Relaxed surfaces of Hf5B8In2 (P-6m2)

Miller indices refer to the conventional cell with roughly a = 3.1 Å, c = 21.4 Å. A slab's termination, or an adsorbate's site, needn't be the most stable one. Unless it was free, the lattice is the bulk crystal's, which may come from another functional.

A (11-24) slab (56 B, 35 Hf and 14 In atoms), relaxed in PBEsol with the first 45 atoms held:
105
Lattice="5.4527 0 0 0 22.3396 0 0 0 27.9097" pbc="T T F"
Hf 2.726 1.08 11.903
In 1.818 7.153 12.047
Hf 2.726 12.684 12.031
B 1.818 18.029 11.96
B 3.635 18.028 11.96
B 0.909 2.739 12.39
B 4.544 2.73 12.388
Hf 0 19.678 12.445
B 0.909 14.277 12.499
B 4.544 14.286 12.501
In 1.818 9.863 12.843
Hf 2.726 4.332 12.858
B 1.818 21.326 12.929
B 3.635 21.328 12.929
Hf 2.726 15.936 12.986
Hf 0 0.637 13.413
Hf 0 12.24 13.541
B 0.909 17.584 13.47
B 4.544 17.586 13.471
In 4.544 6.709 13.557
B 1.818 2.286 13.898
B 3.635 2.295 13.901
B 1.818 13.843 14.012
B 3.635 13.834 14.009
Hf 2.726 19.234 13.955
Hf 0 3.888 14.369
In 4.544 9.419 14.353
B 0.909 20.884 14.439
B 4.544 20.883 14.439
Hf 0 15.492 14.496
Hf 2.726 0.193 14.924
B 1.818 17.142 14.981
B 3.635 17.141 14.98
In 1.818 6.266 15.067
Hf 2.726 11.797 15.051
B 4.544 1.842 15.408
B 0.909 1.851 15.411
B 0.909 13.39 15.519
B 4.544 13.399 15.522
Hf 0 18.791 15.465
Hf 2.726 3.445 15.879
In 1.818 8.976 15.863
B 1.818 20.439 15.949
B 3.635 20.44 15.95
Hf 2.726 15.049 16.006
Hf 5.429 14.369 7.503
B 1.838 15.672 8.033
B 3.612 15.68 8.039
In 4.591 11.451 8.175
Hf 0.002 17.373 8.46
Hf 2.718 13.685 8.989
B 1.859 18.932 9.022
B 3.593 18.931 9.021
Hf 0.002 20.599 9.399
B 0.903 15.263 9.501
B 4.545 15.272 9.506
In 1.83 10.85 9.573
Hf 2.724 16.874 9.954
B 1.863 22.205 9.993
B 3.59 22.203 9.99
Hf 0.002 1.519 10.377
Hf 0.016 13.22 10.494
B 0.9 18.514 10.455
B 4.551 18.516 10.454
In 4.613 7.584 10.571
B 1.85 3.157 10.948
B 3.609 3.155 10.94
Hf 2.726 20.139 10.932
B 3.634 14.749 10.995
B 1.819 14.76 10.998
Hf 0.003 4.619 11.188
In 4.573 10.384 11.159
B 0.9 21.767 11.409
B 4.554 21.767 11.407
Hf 5.451 16.401 11.5
Hf 5.451 22.067 16.41
B 0.9 16.701 16.501
B 4.554 16.701 16.503
Hf 0.003 11.509 16.722
In 4.573 5.745 16.75
B 1.819 1.368 16.912
B 3.634 1.38 16.915
B 1.85 12.972 16.962
B 3.609 12.974 16.97
Hf 2.726 18.329 16.978
In 4.613 8.544 17.339
Hf 0.016 2.909 17.415
Hf 0.002 14.61 17.533
B 0.9 19.954 17.455
B 4.551 19.952 17.456
B 1.863 16.263 17.917
B 3.59 16.265 17.919
Hf 2.724 21.594 17.956
In 1.83 5.279 18.336
B 0.903 0.866 18.409
B 4.545 0.857 18.404
Hf 0.002 17.869 18.511
Hf 2.718 2.443 18.921
B 1.859 19.536 18.888
B 3.593 19.538 18.888
Hf 0.002 21.095 19.45
In 4.591 4.678 19.735
B 3.612 0.449 19.871
B 1.838 0.457 19.876
Hf 5.429 1.76 20.406
